Relaxed structures: Ca6HfS8

A uniaxial stress strained Ca6HfS8 along [111]. Positive strain is tensile. Indices refer to the conventional cell of the ordered crystal (Fm-3m). The atoms and the rest of the lattice relaxed, so that the only stress is the imposed one.

Ca6HfS8 (Fm-3m), relaxed in HSE06 (VASP):
{"group": "Fm-3m", "cell": {"a": 11.312}, "sites": [["Ca", "24d", 0, 0.25, 0.25], ["Hf", "4a", 0, 0, 0], ["S", "8c", 0.25, 0.25, 0.25], ["S", "24e", 0, 0, 0.2272]]}

Ca6HfS8 (Fm-3m), relaxed in PBEsol (VASP):
{"group": "Fm-3m", "cell": {"a": 11.184}, "sites": [["Ca", "24d", 0, 0.25, 0.25], ["Hf", "4a", 0, 0, 0], ["S", "8c", 0.25, 0.25, 0.25], ["S", "24e", 0, 0, 0.2289]]}

Ca6HfS8 (Fm-3m), -3% uniaxial strain along [111], relaxed in HSE06 (VASP):
{"group": "R-3m", "cell": {"a": 8.063, "c": 19.005}, "sites": [["Ca", "9d", 0, 0.5, 0.5], ["Ca", "9e", 0, 0.5, 0], ["Hf", "3a", 0, 0, 0], ["S", "6c", 0, 0, 0.2507], ["S", "18h", 0.0304, 0.5152, 0.7431]]}

Ca6HfS8 (Fm-3m), -3% uniaxial strain along [111], relaxed in PBEsol (VASP):
{"group": "R-3m", "cell": {"a": 7.976, "c": 18.79}, "sites": [["Ca", "9d", 0, 0.5, 0.5], ["Ca", "9e", 0, 0.5, 0], ["Hf", "3a", 0, 0, 0], ["S", "6c", 0, 0, 0.2506], ["S", "18h", 0.0281, 0.5141, 0.7437]]}

Ca6HfS8 (Fm-3m), -3% uniaxial strain along [111], relaxed in r2SCAN (VASP):
{"group": "R-3m", "cell": {"a": 8.062, "c": 19.002}, "sites": [["Ca", "9d", 0, 0.5, 0.5], ["Ca", "9e", 0, 0.5, 0], ["Hf", "3a", 0, 0, 0], ["S", "6c", 0, 0, 0.2507], ["S", "18h", 0.0297, 0.5149, 0.7433]]}

Ca6HfS8 (Fm-3m), -1.5% uniaxial strain along [111], relaxed in HSE06 (VASP):
{"group": "R-3m", "cell": {"a": 8.03, "c": 19.299}, "sites": [["Ca", "9d", 0, 0.5, 0.5], ["Ca", "9e", 0, 0.5, 0], ["Hf", "3a", 0, 0, 0], ["S", "6c", 0, 0, 0.2504], ["S", "18h", 0.0304, 0.5152, 0.7428]]}

Ca6HfS8 (Fm-3m), -1.5% uniaxial strain along [111], relaxed in PBEsol (VASP):
{"group": "R-3m", "cell": {"a": 7.941, "c": 19.081}, "sites": [["Ca", "9d", 0, 0.5, 0.5], ["Ca", "9e", 0, 0.5, 0], ["Hf", "3a", 0, 0, 0], ["S", "6c", 0, 0, 0.2503], ["S", "18h", 0.0281, 0.5141, 0.7433]]}

Ca6HfS8 (Fm-3m), -1.5% uniaxial strain along [111], relaxed in r2SCAN (VASP):
{"group": "R-3m", "cell": {"a": 8.028, "c": 19.296}, "sites": [["Ca", "9d", 0, 0.5, 0.5], ["Ca", "9e", 0, 0.5, 0], ["Hf", "3a", 0, 0, 0], ["S", "6c", 0, 0, 0.2503], ["S", "18h", 0.0297, 0.5149, 0.7429]]}

Ca6HfS8 (Fm-3m), +1.5% uniaxial strain along [111], relaxed in HSE06 (VASP):
{"group": "R-3m", "cell": {"a": 7.969, "c": 19.887}, "sites": [["Ca", "9d", 0, 0.5, 0.5], ["Ca", "9e", 0, 0.5, 0], ["Hf", "3a", 0, 0, 0], ["S", "6c", 0, 0, 0.2496], ["S", "18h", 0.0305, 0.5152, 0.742]]}

Ca6HfS8 (Fm-3m), +1.5% uniaxial strain along [111], relaxed in PBEsol (VASP):
{"group": "R-3m", "cell": {"a": 7.878, "c": 19.662}, "sites": [["Ca", "9d", 0, 0.5, 0.5], ["Ca", "9e", 0, 0.5, 0], ["Hf", "3a", 0, 0, 0], ["S", "6c", 0, 0, 0.2497], ["S", "18h", 0.0282, 0.5141, 0.7426]]}

Ca6HfS8 (Fm-3m), +1.5% uniaxial strain along [111], relaxed in r2SCAN (VASP):
{"group": "R-3m", "cell": {"a": 7.967, "c": 19.883}, "sites": [["Ca", "9d", 0, 0.5, 0.5], ["Ca", "9e", 0, 0.5, 0], ["Hf", "3a", 0, 0, 0], ["S", "6c", 0, 0, 0.2496], ["S", "18h", 0.0297, 0.5149, 0.7422]]}

Ca6HfS8 (Fm-3m), +3% uniaxial strain along [111], relaxed in HSE06 (VASP):
{"group": "R-3m", "cell": {"a": 7.941, "c": 20.18}, "sites": [["Ca", "9d", 0, 0.5, 0.5], ["Ca", "9e", 0, 0.5, 0], ["Hf", "3a", 0, 0, 0], ["S", "6c", 0, 0, 0.2492], ["S", "18h", 0.0305, 0.5153, 0.7416]]}

Ca6HfS8 (Fm-3m), +3% uniaxial strain along [111], relaxed in PBEsol (VASP):
{"group": "R-3m", "cell": {"a": 7.849, "c": 19.953}, "sites": [["Ca", "9d", 0, 0.5, 0.5], ["Ca", "9e", 0, 0.5, 0], ["Hf", "3a", 0, 0, 0], ["S", "6c", 0, 0, 0.2493], ["S", "18h", 0.0283, 0.5142, 0.7422]]}

Ca6HfS8 (Fm-3m), +3% uniaxial strain along [111], relaxed in r2SCAN (VASP):
{"group": "R-3m", "cell": {"a": 7.94, "c": 20.177}, "sites": [["Ca", "9d", 0, 0.5, 0.5], ["Ca", "9e", 0, 0.5, 0], ["Hf", "3a", 0, 0, 0], ["S", "6c", 0, 0, 0.2493], ["S", "18h", 0.0298, 0.5149, 0.7418]]}

Ca6HfS8 (Fm-3m), +3% uniaxial strain along [111], other dimensions held, relaxed in HSE06 (VASP):
{"group": "R-3m", "cell": {"a": 7.999, "c": 20.18}, "sites": [["Ca", "9d", 0, 0.5, 0.5], ["Ca", "9e", 0, 0.5, 0], ["Hf", "3a", 0, 0, 0], ["S", "6c", 0, 0, 0.2493], ["S", "18h", 0.0317, 0.5158, 0.7414]]}

Ca6HfS8 (Fm-3m), +3% uniaxial strain along [111], other dimensions held, relaxed in PBEsol (VASP):
{"group": "R-3m", "cell": {"a": 7.908, "c": 19.953}, "sites": [["Ca", "9d", 0, 0.5, 0.5], ["Ca", "9e", 0, 0.5, 0], ["Hf", "3a", 0, 0, 0], ["S", "6c", 0, 0, 0.2494], ["S", "18h", 0.0296, 0.5148, 0.742]]}

Ca6HfS8 (Fm-3m), +3% uniaxial strain along [111], other dimensions held, relaxed in r2SCAN (VASP):
{"group": "R-3m", "cell": {"a": 7.997, "c": 20.177}, "sites": [["Ca", "9d", 0, 0.5, 0.5], ["Ca", "9e", 0, 0.5, 0], ["Hf", "3a", 0, 0, 0], ["S", "6c", 0, 0, 0.2494], ["S", "18h", 0.031, 0.5155, 0.7416]]}
